Relaxed structures from a DFT study of the intrinsic stacking fault on (111) in a random diamond-cubic Si0.5Ge0.5 alloy

They can include metastable forms and reference structures, such as a clean host or a free molecule. Learned potentials proposed many of the starting structures, and made any amorphous part.

The alloy (72 Ge and 72 Si atoms), relaxed in r2SCAN:
144
Lattice="11.7793 -6.8008 0 0 13.6016 0 1.9632 1.1335 19.2747" pbc="T T T"
Ge 7.861 -2.257 0.37
Ge 11.747 -2.247 0.421
Ge 1.963 1.121 0.418
Si 5.906 1.162 0.397
Si 9.823 1.178 0.373
Si 7.876 4.526 0.384
Si 11.776 4.487 0.394
Ge 3.954 4.567 0.357
Ge 5.881 7.896 0.384
Ge 9.771 7.918 0.411
Si 1.994 7.958 0.357
Si 3.903 11.316 0.365
Ge 7.87 -2.28 2.818
Si 11.771 -2.24 2.826
Si 1.936 1.136 2.803
Ge 5.894 1.105 2.792
Ge 9.821 1.106 2.774
Ge 3.899 4.556 2.798
Si 7.888 4.557 2.757
Si 11.74 4.559 2.757
Ge 2.005 7.925 2.765
Si 9.779 7.908 2.813
Si 5.909 7.954 2.793
Ge 3.95 11.315 2.765
Ge 11.749 -4.531 3.576
Si 5.9 -1.151 3.618
Si 9.837 -1.146 3.621
Ge 3.892 2.248 3.618
Ge 7.859 2.308 3.628
Ge 11.791 2.307 3.574
Si 1.932 5.665 3.61
Ge 5.928 5.683 3.574
Si 9.81 5.666 3.588
Si 7.855 9.039 3.576
Si 3.972 9.051 3.562
Ge 1.93 12.469 3.573
Ge 11.782 -4.564 6.042
Si 5.896 -1.144 6
Si 9.785 -1.129 5.998
Si 3.902 2.24 6.031
Ge 11.76 2.306 6.033
Ge 5.929 5.628 6.031
Si 1.95 5.66 5.989
Si 9.814 5.653 5.991
Ge 3.944 9.096 5.971
Ge 7.896 9.084 5.997
Ge 1.964 12.469 6.043
Si 7.838 2.301 6.054
Si 7.852 -2.234 6.781
Ge 11.757 -2.234 6.84
Si 1.99 1.14 6.817
Ge 5.878 1.13 6.843
Ge 9.773 1.121 6.845
Ge 3.895 4.501 6.838
Si 7.901 4.523 6.849
Si 11.747 4.57 6.836
Ge 1.972 7.917 6.802
Ge 5.907 7.933 6.825
Si 9.82 7.882 6.797
Si 3.962 11.35 6.795
Ge 7.864 -2.206 9.209
Ge 2.003 1.165 9.229
Si 7.856 4.54 9.238
Si 11.723 4.549 9.212
Ge 9.817 7.891 9.215
Ge 3.953 11.348 9.214
Si 11.788 -2.218 9.263
Si 5.869 1.132 9.277
Si 9.802 1.108 9.268
Si 3.931 4.508 9.267
Ge 1.965 7.894 9.258
Ge 5.884 7.89 9.272
Ge 11.777 -4.494 10.026
Ge 11.749 2.285 10.023
Si 1.987 5.624 10.042
Si 5.887 5.614 10.023
Ge 7.854 9.089 10.044
Ge 1.921 12.455 10.031
Si 5.889 -1.099 10.061
Si 9.85 -1.116 10.054
Si 3.96 2.277 10.072
Ge 7.846 2.267 10.05
Si 9.796 5.634 10.055
Ge 3.925 9.069 10.107
Si 5.858 -1.147 12.427
Si 9.813 -1.133 12.414
Si 3.922 2.231 12.442
Si 7.85 2.27 12.447
Ge 2.007 5.641 12.443
Ge 5.866 5.669 12.428
Si 9.832 5.676 12.419
Ge 11.799 -4.551 12.467
Ge 11.809 2.293 12.469
Si 3.923 9.082 12.51
Ge 7.816 9.114 12.482
Ge 1.962 12.451 12.481
Si 3.943 -0.006 13.21
Ge 7.843 -0.01 13.199
Ge 11.766 -0.022 13.235
Si 2.004 3.365 13.224
Ge 7.874 6.798 13.242
Si 11.752 6.774 13.233
Ge 9.821 -3.364 13.299
Ge 5.88 3.366 13.264
Ge 9.792 3.424 13.27
Si 3.934 6.839 13.267
Si 1.997 10.192 13.301
Si 5.839 10.235 13.28
Ge 3.937 -0.056 15.616
Ge 7.891 -0.025 15.647
Ge 1.966 3.403 15.613
Ge 11.716 6.793 15.633
Si 3.94 6.851 15.634
Si 9.781 -3.407 15.702
Ge 11.791 0.034 15.678
Si 5.903 3.405 15.661
Si 9.815 3.379 15.67
Ge 7.837 6.827 15.69
Si 2.001 10.188 15.665
Si 5.876 10.212 15.655
Si 7.833 -2.297 16.431
Ge 1.956 1.109 16.433
Ge 5.897 1.146 16.445
Si 9.821 1.162 16.439
Ge 3.953 4.575 16.42
Si 2.003 7.955 16.428
Si 5.861 7.975 16.446
Ge 11.751 -2.275 16.492
Ge 7.867 4.509 16.499
Ge 11.788 4.488 16.48
Si 9.795 7.96 16.485
Si 3.934 11.297 16.477
Ge 7.823 -2.27 18.826
Ge 9.83 1.191 18.837
Si 9.803 7.891 18.847
Ge 1.973 7.989 18.835
Si 5.863 7.963 18.816
Si 11.777 -2.281 18.886
Ge 5.928 1.122 18.884
Ge 3.922 4.543 18.858
Si 7.892 4.529 18.904
Si 11.785 4.539 18.892
Si 3.922 11.335 18.86
Ge 1.95 14.684 18.873

The alloy (72 Ge and 72 Si atoms), relaxed in r2SCAN:
144
Lattice="11.7793 -6.8008 0 0 13.6016 0 -1.9632 1.1335 19.2743" pbc="T T T"
Ge 7.859 -2.258 0.375
Ge 1.965 1.124 0.419
Si 5.9 1.164 0.401
Si 9.822 1.177 0.37
Si 7.873 4.529 0.385
Ge -0.03 4.555 0.419
Ge 3.953 4.567 0.357
Ge 5.88 7.896 0.381
Ge 9.768 7.917 0.412
Si 1.998 7.955 0.359
Si -0.005 11.289 0.391
Si 3.903 11.313 0.366
Ge 7.868 -2.284 2.827
Si 1.94 1.14 2.806
Ge 5.886 1.11 2.797
Ge 9.823 1.103 2.769
Si -0.004 4.56 2.822
Ge 3.899 4.557 2.798
Si 7.886 4.563 2.76
Ge 2.016 7.922 2.768
Si 9.776 7.906 2.813
Si 5.906 7.955 2.789
Ge 3.952 11.312 2.766
Si -0.038 11.362 2.752
Si 9.841 -1.151 3.616
Si 5.898 -1.148 3.618
Ge -0.032 2.268 3.564
Ge 3.888 2.257 3.64
Ge 7.858 2.31 3.614
Si 1.935 5.662 3.617
Ge 5.921 5.689 3.579
Si 9.811 5.666 3.594
Si 7.851 9.032 3.581
Ge 0.019 9.106 3.553
Si 3.977 9.051 3.578
Ge 1.933 12.472 3.561
Si 5.868 -1.123 5.996
Si 9.811 -1.125 5.99
Ge -0.03 2.247 6.023
Si 7.84 2.307 6.035
Si 1.979 5.642 6
Ge 5.897 5.65 6.04
Si 9.815 5.647 6
Ge 7.857 9.027 6.005
Ge 0 9.099 6.005
Ge 3.977 9.078 5.997
Ge 1.964 12.445 6.023
Si 3.916 2.3 6.062
Si 3.957 -2.251 6.799
Ge 7.846 -2.243 6.821
Ge 5.883 1.147 6.835
Ge 9.786 1.132 6.794
Si 3.905 4.531 6.837
Si 7.88 4.53 6.831
Ge -0.01 4.558 6.844
Ge 1.978 7.908 6.803
Si 5.901 7.914 6.82
Si 9.814 7.88 6.801
Si -0.021 11.353 6.81
Ge 1.979 1.143 6.878
Ge 9.85 -5.65 9.218
Ge 3.941 -2.209 9.221
Si 7.864 -2.223 9.25
Si 3.913 4.542 9.23
Si 7.814 4.54 9.209
Ge 5.894 7.902 9.229
Ge 0.014 11.353 9.225
Si 1.944 1.135 9.298
Si 5.881 1.112 9.263
Ge 9.81 1.093 9.253
Si 0.007 4.516 9.271
Ge 1.96 7.885 9.259
Ge 7.858 -4.493 10.028
Si 9.837 -1.176 10.037
Si 5.93 -1.115 10.049
Ge 7.823 2.283 10.034
Si 1.958 5.617 10.035
Si 5.871 5.629 10.032
Ge 3.924 9.086 10.05
Si 1.961 -1.1 10.062
Si 0.026 2.277 10.063
Ge 3.924 2.27 10.051
Ge 9.77 5.654 10.051
Ge -0.003 9.065 10.096
Ge 9.859 -1.159 12.44
Si 5.892 -1.131 12.411
Si -0.009 2.232 12.438
Si 3.929 2.272 12.447
Ge 1.94 5.671 12.435
Si 5.908 5.672 12.405
Si 1.932 12.452 12.428
Ge 7.884 2.293 12.476
Ge 9.814 5.652 12.495
Si -0.002 9.08 12.503
Ge 3.888 9.112 12.485
Ge 7.877 9.052 12.468
Si 9.859 -3.433 13.226
Si 0.019 -0.004 13.212
Ge 3.92 -0.01 13.194
Ge 7.842 -0.022 13.24
Ge 3.954 6.794 13.24
Si 7.823 6.774 13.233
Ge 5.897 -3.364 13.294
Ge 1.955 3.364 13.26
Ge 5.868 3.426 13.273
Si 9.853 3.39 13.303
Si 0.007 6.84 13.266
Si 1.913 10.234 13.28
Ge 9.82 -3.395 15.614
Ge 3.966 -0.025 15.644
Ge 7.789 6.794 15.633
Si 0.014 6.852 15.633
Ge 0.012 13.546 15.617
Ge 7.866 0.034 15.683
Si 1.976 3.404 15.659
Si 5.889 3.38 15.671
Si 9.855 3.386 15.667
Ge 3.914 6.825 15.688
Si 1.949 10.211 15.656
Si 5.855 10.195 15.699
Ge 1.971 1.145 16.445
Si 5.893 1.162 16.441
Si 9.857 1.154 16.431
Ge 0.026 4.576 16.417
Ge 9.808 7.912 16.432
Si 1.936 7.973 16.441
Si 3.906 11.304 16.427
Ge 7.823 -2.275 16.494
Ge 3.938 4.508 16.499
Ge 7.86 4.489 16.481
Si 5.868 7.962 16.485
Si 0.007 11.297 16.479
Ge 5.898 1.191 18.841
Ge 9.826 1.19 18.837
Si 5.873 7.893 18.845
Si 1.937 7.961 18.811
Ge 3.895 11.331 18.823
Si 7.848 -2.281 18.889
Ge 1.999 1.12 18.885
Ge -0.005 4.544 18.854
Si 3.962 4.53 18.904
Si 7.855 4.54 18.893
Ge 9.802 7.885 18.873
Si -0.006 11.334 18.862

The alloy (72 Ge and 72 Si atoms), relaxed in r2SCAN:
144
Lattice="11.7793 -6.8008 0 0 13.6016 0 0 -2.2669 19.2748" pbc="T T T"
Ge 9.768 -5.686 0.413
Si 3.906 -2.289 0.373
Ge 7.859 -2.255 0.38
Ge 11.746 -2.244 0.422
Ge 1.965 1.121 0.415
Si 5.904 1.159 0.391
Si 9.824 1.176 0.365
Si 7.874 4.525 0.387
Si 11.775 4.482 0.394
Ge 3.955 4.567 0.365
Ge 5.879 7.897 0.376
Si 1.995 7.958 0.35
Si 9.777 -5.695 2.815
Ge 3.955 -2.29 2.776
Ge 7.866 -2.276 2.833
Si 11.769 -2.235 2.826
Si 1.941 1.135 2.8
Ge 5.892 1.102 2.784
Ge 9.824 1.104 2.764
Ge 3.903 4.559 2.808
Si 7.889 4.559 2.761
Si 11.741 4.553 2.758
Ge 2.009 7.929 2.756
Si 5.905 7.958 2.782
Si 7.849 -4.565 3.571
Ge 11.751 -4.532 3.559
Ge 1.932 -1.134 3.559
Si 5.896 -1.144 3.638
Si 9.835 -1.14 3.629
Ge 3.896 2.245 3.622
Ge 7.859 2.301 3.611
Si 1.931 5.676 3.604
Ge 5.931 5.697 3.578
Si 9.814 5.665 3.592
Si 3.972 9.046 3.574
Ge 0.014 9.099 3.577
Ge 7.826 -4.543 5.987
Ge 1.932 -1.155 6.017
Si 5.882 -1.085 6.025
Si 9.801 -1.082 6.009
Si 3.958 2.248 6.036
Ge 0 2.274 6.015
Si 7.848 2.266 6.036
Ge 11.769 2.257 6.042
Si 9.817 5.615 5.994
Si 1.96 5.697 5.981
Ge 5.941 5.667 6.039
Ge 3.935 9.031 5.991
Ge 9.806 -5.717 6.843
Ge 7.848 -2.229 6.831
Ge 11.771 -2.21 6.802
Si 9.775 1.138 6.818
Si 5.902 1.153 6.829
Ge 3.904 4.524 6.794
Si 7.893 4.497 6.804
Si 11.752 4.533 6.812
Si 1.968 7.908 6.798
Si 5.893 7.931 6.824
Ge 3.947 -2.266 6.857
Ge 1.998 1.138 6.863
Si 5.884 1.143 9.226
Si 9.762 1.138 9.201
Ge 7.867 4.498 9.221
Ge 1.987 7.942 9.216
Ge 5.899 7.992 9.235
Ge 0.029 11.368 9.225
Si 9.824 -5.637 9.263
Si 3.91 -2.267 9.285
Si 7.844 -2.285 9.258
Ge 11.776 -2.296 9.258
Si 1.977 1.111 9.282
Ge 3.912 4.489 9.254
Si 7.892 -4.513 10.046
Ge 5.887 -1.13 10.046
Ge 9.784 -1.115 10.035
Si 0.021 2.225 10.028
Si 3.926 2.219 10.031
Si 7.834 2.231 10.039
Ge 11.733 2.252 10.023
Ge 5.888 5.679 10.042
Si 1.994 -1.126 10.068
Ge 1.961 5.667 10.113
Ge 9.817 5.705 10.052
Si 3.922 9.102 10.064
Si 7.854 -4.529 12.408
Si 1.956 -1.17 12.44
Si 5.889 -1.126 12.444
Ge 0.043 2.244 12.434
Ge 3.907 2.273 12.432
Si 7.869 2.275 12.41
Si 3.892 9.055 12.429
Ge 9.846 -1.105 12.477
Ge 11.777 2.251 12.476
Ge 9.837 5.65 12.485
Si 1.961 5.681 12.514
Ge 5.851 5.709 12.481
Ge 5.882 -3.407 13.192
Ge 9.805 -3.421 13.236
Si 0.043 -0.03 13.227
Ge 5.916 3.396 13.245
Si 9.788 3.371 13.235
Si 1.977 10.197 13.21
Ge 3.917 -0.033 13.261
Ge 7.829 0.028 13.272
Si 1.971 3.439 13.266
Si 0.035 6.795 13.302
Si 3.878 6.836 13.281
Ge 7.855 6.841 13.296
Ge 5.929 -3.424 15.641
Ge 0.004 0.006 15.618
Ge 9.753 3.391 15.634
Si 1.977 3.45 15.632
Ge 1.971 10.146 15.614
Ge 9.829 -3.366 15.679
Si 3.939 0.005 15.661
Si 7.851 -0.019 15.671
Ge 5.876 3.425 15.692
Si 0.039 6.789 15.666
Si 3.915 6.812 15.657
Si 7.816 6.796 15.701
Ge 3.933 -2.258 16.442
Si 7.858 -2.24 16.436
Ge 1.99 1.175 16.423
Ge 11.771 4.509 16.435
Si 0.041 4.554 16.425
Si 3.898 4.573 16.443
Si 5.87 7.906 16.43
Ge 9.785 -5.676 16.496
Ge 5.902 1.107 16.501
Ge 9.824 1.086 16.482
Si 7.832 4.56 16.486
Si 1.972 7.897 16.478
Ge 7.866 -2.212 18.835
Si 7.838 4.489 18.847
Ge 0.01 4.588 18.83
Si 3.899 4.559 18.812
Ge 5.861 7.932 18.825
Si 9.81 -5.683 18.891
Ge 3.964 -2.285 18.882
Ge 1.959 1.143 18.861
Si 5.926 1.126 18.906
Si 9.819 1.137 18.892
Ge 11.765 4.48 18.876
Si 1.96 7.935 18.861

The alloy (72 Ge and 72 Si atoms), relaxed in r2SCAN:
144
Lattice="11.7793 -6.8008 0 0 13.6016 0 -1.9632 1.1335 19.2735" pbc="T T T"
Ge 7.857 -2.259 0.38
Ge 1.967 1.126 0.426
Si 5.904 1.163 0.409
Si 9.822 1.177 0.381
Si 7.877 4.526 0.388
Ge -0.033 4.554 0.423
Ge 3.953 4.566 0.362
Ge 5.876 7.897 0.389
Ge 9.767 7.918 0.419
Si 1.995 7.957 0.363
Si -0.005 11.289 0.393
Si 3.903 11.313 0.372
Ge 7.864 -2.283 2.831
Si 1.943 1.142 2.812
Ge 5.892 1.11 2.805
Ge 9.82 1.106 2.781
Si -0.01 4.56 2.826
Ge 3.9 4.555 2.804
Si 7.891 4.559 2.762
Ge 2.005 7.925 2.772
Si 9.775 7.908 2.821
Si 5.901 7.956 2.799
Ge 3.949 11.313 2.772
Si -0.039 11.363 2.755
Si 9.835 -1.15 3.618
Si 5.895 -1.148 3.621
Ge -0.031 2.269 3.567
Ge 3.897 2.253 3.641
Ge 7.861 2.31 3.628
Si 1.931 5.663 3.607
Ge 5.927 5.684 3.569
Si 9.814 5.669 3.595
Si 7.848 9.034 3.583
Ge 0.014 9.11 3.565
Si 3.965 9.052 3.58
Ge 1.931 12.473 3.562
Si 5.895 -1.146 5.98
Si 9.815 -1.13 5.973
Ge 0.004 2.234 6.007
Si 3.97 2.275 6.044
Si 7.86 2.298 6.037
Ge 5.931 5.632 6.007
Si 1.961 5.657 5.965
Si 9.81 5.659 5.984
Ge 7.822 9.045 5.987
Ge -0.017 9.108 6.005
Ge 3.919 9.104 5.98
Ge 1.932 12.469 6.007
Si 5.885 -3.368 6.773
Ge 9.811 -3.377 6.824
Ge 3.951 0.002 6.835
Ge 7.858 0.002 6.798
Ge 1.996 3.406 6.832
Si 5.908 3.373 6.827
Si 9.789 3.431 6.81
Ge 0 6.782 6.773
Ge 3.914 6.786 6.784
Si 7.881 6.776 6.783
Si 1.949 10.215 6.794
Si -0.04 13.576 6.798
Ge 5.898 -3.35 9.188
Si 9.85 -3.38 9.245
Ge 0.03 0.027 9.217
Si 7.852 -0.028 9.233
Si 5.885 3.406 9.21
Si 9.81 3.395 9.188
Ge 3.91 6.749 9.247
Ge -0.014 6.763 9.234
Ge 7.835 6.774 9.194
Ge 1.951 10.241 9.203
Si 3.946 -0.011 9.263
Si 1.939 3.408 9.258
Ge 7.884 -4.519 10.01
Si 9.788 -1.152 10.018
Si 1.998 -1.107 10.043
Si 5.9 -1.1 10.036
Si 0.002 2.3 10.043
Ge 3.922 2.275 10.035
Ge 7.856 2.263 9.997
Si 1.941 5.627 10.038
Si 5.89 5.623 10.033
Ge 9.826 5.632 10.036
Ge 3.926 9.073 10.031
Ge -0.032 9.078 10.058
Ge 9.851 -1.154 12.439
Si 5.889 -1.131 12.415
Si -0.008 2.234 12.436
Si 3.927 2.27 12.449
Ge 1.933 5.676 12.45
Si 5.91 5.672 12.417
Si 1.934 12.458 12.428
Ge 7.89 2.287 12.464
Ge 9.821 5.649 12.497
Ge 7.874 9.047 12.468
Si -0.008 9.083 12.489
Ge 3.885 9.11 12.484
Si 9.856 -3.432 13.226
Si 0.021 -0.001 13.219
Ge 3.919 -0.01 13.21
Si 7.827 6.772 13.241
Ge 5.894 -3.365 13.297
Ge 7.837 -0.022 13.252
Ge 1.953 3.365 13.268
Ge 5.872 3.421 13.272
Si 9.853 3.388 13.305
Si -0.002 6.848 13.271
Ge 3.952 6.795 13.253
Si 1.908 10.235 13.275
Ge 9.819 -3.394 15.615
Ge 7.793 6.793 15.641
Si 0.01 6.855 15.637
Ge 0.013 13.548 15.623
Ge 3.966 -0.024 15.657
Ge 7.864 0.035 15.692
Si 1.977 3.404 15.666
Si 5.892 3.377 15.672
Si 9.855 3.384 15.669
Ge 3.914 6.825 15.699
Si 1.947 10.21 15.652
Si 5.855 10.193 15.702
Si 5.895 1.161 16.45
Si 9.856 1.154 16.438
Ge 0.027 4.576 16.419
Ge 9.812 7.914 16.439
Si 1.934 7.974 16.447
Si 3.905 11.301 16.43
Ge 7.823 -2.277 16.497
Ge 1.973 1.145 16.455
Ge 3.943 4.506 16.502
Ge 7.864 4.486 16.484
Si 5.87 7.96 16.492
Si 0.008 11.296 16.479
Ge 5.902 1.19 18.848
Ge 9.825 1.189 18.843
Si 1.936 7.961 18.817
Ge 3.895 11.329 18.826
Si 7.847 -2.282 18.891
Ge 2.003 1.12 18.893
Ge -0.005 4.544 18.857
Si 3.965 4.527 18.908
Si 7.858 4.537 18.894
Si 5.874 7.892 18.853
Ge 9.805 7.887 18.881
Si -0.005 11.334 18.863

The alloy (72 Ge and 72 Si atoms), relaxed in r2SCAN:
144
Lattice="11.7793 -6.8008 0 0 13.6016 0 0 -2.2669 19.2738" pbc="T T T"
Ge 9.768 -5.685 0.421
Si 3.904 -2.287 0.368
Ge 7.858 -2.258 0.379
Ge 11.745 -2.247 0.421
Ge 1.967 1.124 0.427
Si 5.905 1.159 0.408
Si 9.824 1.175 0.383
Si 7.876 4.527 0.388
Si 11.776 4.487 0.392
Ge 3.955 4.566 0.363
Ge 5.876 7.895 0.39
Si 1.994 7.958 0.363
Si 9.776 -5.696 2.823
Ge 3.951 -2.289 2.768
Ge 7.864 -2.283 2.831
Si 11.768 -2.243 2.825
Si 1.943 1.138 2.814
Ge 5.894 1.101 2.804
Ge 9.824 1.103 2.784
Ge 3.904 4.554 2.803
Si 7.891 4.56 2.761
Si 11.741 4.56 2.754
Ge 2.005 7.926 2.772
Si 5.902 7.952 2.8
Si 7.848 -4.567 3.578
Ge 11.749 -4.533 3.569
Si 5.895 -1.155 3.632
Si 9.834 -1.153 3.623
Ge 1.933 -1.133 3.561
Ge 3.899 2.252 3.632
Ge 7.86 2.31 3.616
Si 1.933 5.662 3.599
Ge 5.929 5.683 3.581
Si 9.814 5.666 3.596
Ge 0.014 9.112 3.574
Si 3.967 9.054 3.573
Ge 7.819 -4.555 5.979
Si 5.892 -1.153 5.998
Ge 1.933 -1.139 6.005
Si 9.812 -1.133 5.98
Ge 0.003 2.234 6.011
Si 3.971 2.274 6.031
Si 7.856 2.3 6.02
Ge 11.763 2.311 6.018
Ge 5.932 5.632 6.026
Si 1.963 5.658 5.953
Si 9.81 5.656 5.985
Ge 3.923 9.109 5.97
Si 11.742 -6.833 6.793
Si 5.885 -3.38 6.795
Ge 9.803 -3.383 6.828
Ge 3.944 0.006 6.83
Ge 7.855 0.014 6.792
Ge 2.003 3.41 6.82
Si 5.908 3.363 6.83
Si 9.777 3.427 6.814
Ge 0.004 6.778 6.761
Ge 3.908 6.796 6.772
Si 7.887 6.786 6.785
Si 1.962 10.213 6.807
Ge 5.905 -3.411 9.222
Ge 0.033 0.008 9.21
Si 7.843 0.035 9.222
Ge 11.774 -0.019 9.214
Si 5.879 3.349 9.219
Si 1.971 3.378 9.242
Si 9.766 3.385 9.196
Ge 3.906 6.816 9.229
Ge 7.869 6.821 9.195
Ge 1.998 10.232 9.223
Si 9.821 -3.421 9.251
Si 3.909 0.025 9.255
Si 7.888 -4.53 10.035
Ge 5.887 -1.087 10.041
Ge 9.774 -1.144 10.025
Si 0.014 2.289 10.001
Si 3.915 2.265 10.005
Si 7.84 2.265 10.02
Ge 11.746 2.286 10.017
Ge 5.89 5.631 10.01
Ge 9.826 5.633 10.026
Si 2 -1.106 10.051
Ge 1.956 5.627 10.091
Si 3.935 9.067 10.057
Si 7.853 -4.536 12.413
Si 1.961 -1.165 12.44
Ge 0.044 2.25 12.427
Ge 3.902 2.283 12.43
Si 7.87 2.281 12.413
Si 3.896 9.054 12.437
Si 5.891 -1.128 12.453
Ge 9.843 -1.114 12.481
Ge 11.777 2.259 12.485
Ge 9.838 5.641 12.479
Si 1.958 5.675 12.511
Ge 5.85 5.701 12.471
Ge 5.884 -3.41 13.207
Ge 9.803 -3.428 13.25
Si 0.042 -0.028 13.219
Si 1.981 10.201 13.219
Ge 3.919 -0.027 13.264
Ge 7.83 0.03 13.276
Si 1.967 3.441 13.279
Ge 5.914 3.395 13.257
Si 9.787 3.37 13.252
Si 0.034 6.794 13.297
Si 3.877 6.83 13.279
Ge 7.854 6.831 13.293
Ge 0.003 0.008 15.611
Ge 9.753 3.391 15.649
Si 1.976 3.45 15.643
Ge 1.974 10.149 15.622
Ge 5.93 -3.423 15.655
Ge 9.829 -3.368 15.69
Si 3.939 0.009 15.663
Si 7.853 -0.018 15.675
Ge 5.875 3.425 15.703
Si 0.038 6.789 15.663
Si 3.914 6.809 15.655
Si 7.816 6.792 15.699
Ge 3.934 -2.252 16.448
Si 7.859 -2.236 16.446
Ge 1.988 1.176 16.425
Ge 11.772 4.516 16.438
Si 0.04 4.557 16.433
Si 5.869 7.903 16.431
Ge 9.784 -5.678 16.496
Ge 5.904 1.107 16.507
Ge 9.826 1.086 16.488
Si 3.897 4.575 16.45
Si 7.831 4.562 16.493
Si 1.972 7.897 16.477
Ge 7.866 -2.209 18.845
Ge 0.009 4.591 18.839
Si 3.898 4.561 18.819
Ge 5.859 7.929 18.827
Si 9.809 -5.684 18.891
Ge 3.965 -2.278 18.887
Ge 1.958 1.143 18.862
Si 5.928 1.126 18.912
Si 9.821 1.136 18.898
Si 7.836 4.493 18.854
Ge 11.767 4.488 18.88
Si 1.959 7.934 18.861

The alloy (72 Ge and 72 Si atoms), relaxed in r2SCAN:
144
Lattice="11.7793 -6.8008 0 0 13.6016 0 1.9632 1.1335 19.2743" pbc="T T T"
Ge 7.859 -2.26 0.381
Ge 11.747 -2.246 0.421
Ge 1.967 1.126 0.428
Si 5.907 1.163 0.406
Si 9.823 1.178 0.379
Si 7.876 4.525 0.386
Si 11.776 4.485 0.396
Ge 3.955 4.568 0.362
Ge 5.878 7.895 0.387
Ge 9.768 7.919 0.42
Si 1.993 7.957 0.363
Si 3.904 11.315 0.37
Ge 7.867 -2.284 2.832
Si 11.771 -2.239 2.825
Si 1.944 1.142 2.814
Ge 5.899 1.109 2.802
Ge 9.823 1.108 2.78
Ge 3.904 4.558 2.803
Si 7.891 4.557 2.758
Si 11.743 4.56 2.759
Ge 2.004 7.926 2.772
Si 9.777 7.909 2.823
Si 5.905 7.952 2.796
Ge 3.952 11.315 2.771
Ge 11.749 -4.53 3.572
Si 5.899 -1.148 3.621
Si 9.835 -1.147 3.616
Ge 3.901 2.254 3.628
Ge 7.862 2.31 3.632
Ge 11.791 2.308 3.577
Si 1.932 5.664 3.606
Ge 5.931 5.683 3.576
Si 9.811 5.667 3.586
Si 7.847 9.032 3.585
Si 3.969 9.051 3.567
Ge 1.933 12.473 3.566
Ge 11.783 -4.564 6.017
Si 5.896 -1.145 5.982
Si 9.812 -1.125 5.97
Si 3.976 2.276 6.024
Si 7.859 2.299 6.044
Ge 11.758 2.305 6.021
Ge 5.935 5.631 6.018
Si 1.964 5.658 5.963
Si 9.802 5.655 5.97
Ge 7.816 9.044 5.991
Ge 3.923 9.104 5.962
Ge 1.934 12.468 6.013
Ge 9.802 -3.37 6.815
Ge 3.956 0.012 6.827
Ge 7.857 0.003 6.807
Ge 11.779 -0.029 6.781
Ge 2.012 3.406 6.823
Si 5.904 3.368 6.835
Si 9.782 3.438 6.823
Ge 3.916 6.793 6.775
Si 7.887 6.777 6.797
Si 11.727 6.766 6.782
Si 1.961 10.207 6.784
Si 5.877 10.234 6.775
Si 9.813 -3.356 9.23
Ge 11.769 -0.054 9.246
Si 7.852 -0.02 9.245
Si 2.005 3.403 9.248
Si 5.861 3.388 9.225
Si 9.795 3.428 9.208
Ge 3.923 6.758 9.234
Ge 7.859 6.759 9.216
Ge 11.741 6.789 9.195
Ge 1.976 10.203 9.188
Ge 5.885 10.255 9.192
Si 3.972 0.041 9.252
Ge 11.78 -4.495 10
Si 5.894 -1.092 10.044
Si 9.778 -1.15 10.044
Si 3.934 2.273 10.046
Ge 7.845 2.267 10.023
Ge 11.75 2.281 10.011
Si 1.971 5.623 10.036
Si 5.887 5.618 10.006
Ge 7.872 9.087 10.017
Ge 1.999 12.499 10.021
Si 9.814 5.632 10.053
Ge 3.938 9.06 10.078
Si 5.858 -1.144 12.432
Si 9.803 -1.137 12.421
Si 3.922 2.232 12.44
Si 7.852 2.268 12.442
Ge 5.866 5.672 12.426
Si 9.834 5.674 12.431
Ge 11.799 -4.551 12.463
Ge 11.809 2.29 12.471
Ge 2.006 5.642 12.451
Si 3.926 9.08 12.501
Ge 7.809 9.109 12.475
Ge 1.97 12.459 12.487
Si 3.947 0 13.227
Ge 7.841 -0.008 13.214
Ge 11.761 -0.026 13.243
Si 2.004 3.365 13.23
Si 11.756 6.776 13.24
Ge 9.816 -3.37 13.301
Ge 5.882 3.366 13.263
Ge 9.792 3.421 13.278
Si 3.935 6.842 13.271
Ge 7.875 6.797 13.252
Si 2 10.193 13.295
Si 5.838 10.236 13.28
Ge 3.938 -0.054 15.629
Ge 1.965 3.402 15.619
Ge 11.72 6.794 15.64
Si 3.94 6.852 15.637
Si 9.779 -3.41 15.704
Ge 7.889 -0.023 15.66
Ge 11.789 0.033 15.685
Si 5.903 3.405 15.662
Si 9.814 3.377 15.676
Ge 7.836 6.827 15.699
Si 2.002 10.187 15.661
Si 5.875 10.211 15.656
Si 7.83 -2.299 16.433
Ge 1.956 1.111 16.446
Si 9.82 1.16 16.45
Ge 3.951 4.574 16.421
Si 2.002 7.955 16.43
Ge 11.747 -2.278 16.496
Ge 5.896 1.148 16.456
Ge 7.865 4.507 16.503
Ge 11.788 4.486 16.481
Si 5.858 7.975 16.45
Si 9.794 7.959 16.491
Si 3.933 11.296 16.48
Ge 7.821 -2.273 18.829
Ge 9.828 1.188 18.847
Ge 1.97 7.99 18.837
Si 5.86 7.962 18.819
Si 11.774 -2.282 18.89
Ge 5.928 1.123 18.894
Ge 3.922 4.544 18.859
Si 7.89 4.527 18.908
Si 11.784 4.537 18.893
Si 9.8 7.89 18.853
Si 3.921 11.334 18.864
Ge 1.95 14.686 18.886
